Relaxed structures: In0.5625Al0.25Ga0.1875As0.25P0.75/In0.5625Al0.25Ga0.1875As on InP(001)

Each layer is strained to the substrate's lattice, and an alloy is one quasirandom cell.

Bulk In0.5625Al0.25Ga0.1875As0.25P0.75, strained in its (001) plane (4 Al, 4 As, 3 Ga, 9 In and 12 P atoms), relaxed in r2SCAN+rVV10:
32
Lattice="8.3226 0 0 0 8.3226 0 0 0 11.1677" pbc="T T T"
In 8.303 0.043 0.637
In 4.179 0.045 0.66
Ga 4.189 4.104 0.732
In 8.3 4.111 0.717
P 2.185 4.056 2.081
P 6.14 4.063 2.109
As 2.07 0.096 2.2
As 6.252 0.089 2.234
Al 2.067 2.161 3.526
Al 6.259 2.168 3.531
In 2.118 6.161 3.577
In 6.213 6.153 3.568
P 8.32 2.23 4.794
As 4.168 2.103 4.888
P 8.31 6.125 4.99
P 4.185 6.23 5.086
In 8.259 0.061 6.227
Ga 4.219 0.01 6.278
Al 8.305 4.127 6.266
Ga 4.179 4.158 6.304
P 2.074 4.154 7.486
P 6.247 4.057 7.575
As 2.177 8.318 7.613
P 6.135 0.101 7.696
Al 6.201 2.128 9.003
In 2.115 2.163 9.044
In 6.208 6.193 9.024
In 2.113 6.146 9.065
P 8.208 2.103 10.308
P 4.269 2.211 10.432
P 8.313 6.217 10.456
P 4.172 6.107 10.577

A superlattice of the two layers (12 Al, 31 As, 8 Ga, 28 In and 17 P atoms), relaxed in r2SCAN:
96
Lattice="8.3226 0 0 0 8.3226 0 0 0 34.4695" pbc="T T T"
In 4.173 0.002 0.74
In 0 4.141 0.73
In 8.311 8.313 0.658
Ga 4.171 4.124 0.784
P 2.178 4.095 2.133
P 6.153 4.064 2.122
As 2.054 0.066 2.253
As 6.27 0.087 2.267
Al 2.062 2.164 3.539
Al 6.267 2.172 3.551
In 6.22 6.148 3.593
In 2.112 6.166 3.656
P 0 2.234 4.814
As 4.169 2.104 4.897
P 8.298 6.125 5.036
P 4.198 6.23 5.119
Ga 4.228 0.013 6.296
In 8.261 0.069 6.251
Al 8.306 4.124 6.288
Ga 4.184 4.155 6.322
P 2.074 4.152 7.498
P 6.251 4.054 7.589
As 2.181 8.319 7.627
P 6.139 0.104 7.715
Al 6.207 2.131 9.01
In 6.217 6.19 9.034
In 2.111 2.164 9.053
In 2.11 6.143 9.074
P 8.207 2.105 10.317
P 4.274 2.22 10.42
P 8.315 6.216 10.476
P 4.175 6.101 10.573
In 8.302 0.049 11.816
In 4.184 0.051 11.791
Ga 4.197 4.099 11.896
In 8.295 4.106 11.9
P 2.194 4.039 13.239
As 2.095 0.121 13.339
P 6.134 4.063 13.296
As 6.23 0.098 13.383
Al 2.096 2.159 14.704
Al 6.237 2.155 14.705
In 2.14 6.173 14.67
In 6.187 6.176 14.727
P 8.318 2.152 15.911
P 0.015 6.203 16.048
As 4.178 2.113 16.126
P 4.148 6.23 16.253
In 8.307 0.039 17.375
In 8.307 4.148 17.517
Al 4.169 4.201 17.517
Al 4.168 8.303 17.467
As 2.155 0.025 18.839
As 2.186 4.152 18.93
As 6.161 8.259 18.903
As 6.129 4.247 18.993
In 6.191 2.06 20.447
In 2.108 6.281 20.427
Ga 6.201 6.284 20.383
In 2.136 2.055 20.465
As 8.2 6.256 21.809
As 8.32 2.085 21.945
As 4.275 6.357 21.92
As 4.169 1.978 22.088
In 4.2 4.216 23.436
In 8.271 4.213 23.447
Al 4.2 8.279 23.452
In 8.276 8.287 23.455
As 2.186 8.21 24.853
As 6.126 0 24.977
As 2.087 4.267 24.951
As 6.222 4.157 25.074
Ga 2.133 6.267 26.347
In 2.14 2.049 26.364
Al 6.194 2.053 26.377
Ga 6.195 6.265 26.36
As 0.003 6.285 27.608
As 8.219 2.035 27.727
As 4.165 6.248 27.798
As 4.281 2.064 27.922
Al 4.194 4.196 29.2
In 8.278 4.204 29.168
Al 4.194 8.275 29.238
In 8.277 8.271 29.29
As 2.171 4.174 30.555
As 2.199 8.297 30.643
As 6.139 4.281 30.691
As 6.108 8.186 30.78
In 2.145 2.109 32.134
In 6.182 2.106 32.154
In 2.143 6.198 32.198
Ga 6.174 6.192 32.238
As 0.011 2.089 33.604
As 8.234 6.206 33.588
As 4.154 2.179 33.779
As 4.243 6.117 33.782
